Relaxed structures: Cu2GeSSe2

Films of Cu2GeSSe2 were cut with (010) or (100) faces. Each has the bulk's composition, and bare surfaces. Indices refer to the conventional cell of the ordered crystal (Imm2). The in-plane lattice was held at the bulk's, and all atoms relaxed.

The (010) surface of Cu2GeSSe2 (Imm2), 11.5 Å film, relaxed in PBEsol:
12
Lattice="5.354 0 0 0 3.907 0 0 0 22.6969" pbc="T T F"
Se 1.342 1.953 6.466
Cu 0.312 0 7.23
S 3.926 0 8.514
Ge 2.566 1.953 8.453
Cu 5.312 0 10.273
Se 1.272 1.953 10.466
Se 3.949 0 12.231
Cu 2.635 1.953 12.424
Ge 5.243 0 14.244
S 1.249 1.953 14.182
Cu 2.989 1.953 15.467
Se 4.019 0 16.231

The (100) surface of Cu2GeSSe2 (Imm2), 11.7 Å film, relaxed in PBEsol:
36
Lattice="5.354 0 0 0 11.5087 0 0 0 22.7674" pbc="T T F"
Se 1.28 3.889 6.348
Se 1.28 7.62 6.348
S 1.341 0 6.625
Ge 2.748 5.754 6.601
Cu 2.266 1.944 7.071
Cu 2.266 9.564 7.071
Ge 0.02 0 8.383
Cu 0.15 3.983 8.413
Cu 0.15 7.526 8.413
Se 4.108 2.029 8.469
Se 4.108 9.48 8.469
S 4.095 5.754 8.582
S 1.428 0 10.346
Cu 2.712 1.83 10.37
Se 1.378 3.803 10.447
Se 1.378 7.706 10.447
Cu 2.712 9.678 10.37
Ge 2.74 5.754 10.513
Ge 0.063 0 12.254
Se 4.055 1.952 12.32
Se 4.055 9.557 12.32
Cu 0.035 3.924 12.397
S 4.105 5.754 12.421
Cu 0.035 7.585 12.397
S 1.418 0 14.185
Se 1.431 3.726 14.299
Se 1.431 7.783 14.299
Cu 2.827 1.772 14.354
Ge 2.697 5.754 14.385
Cu 2.827 9.737 14.354
Cu 4.943 3.81 15.696
Cu 4.943 7.699 15.696
S 4.018 5.754 16.143
Ge 0.071 0 16.167
Se 3.957 1.865 16.419
Se 3.957 9.643 16.419
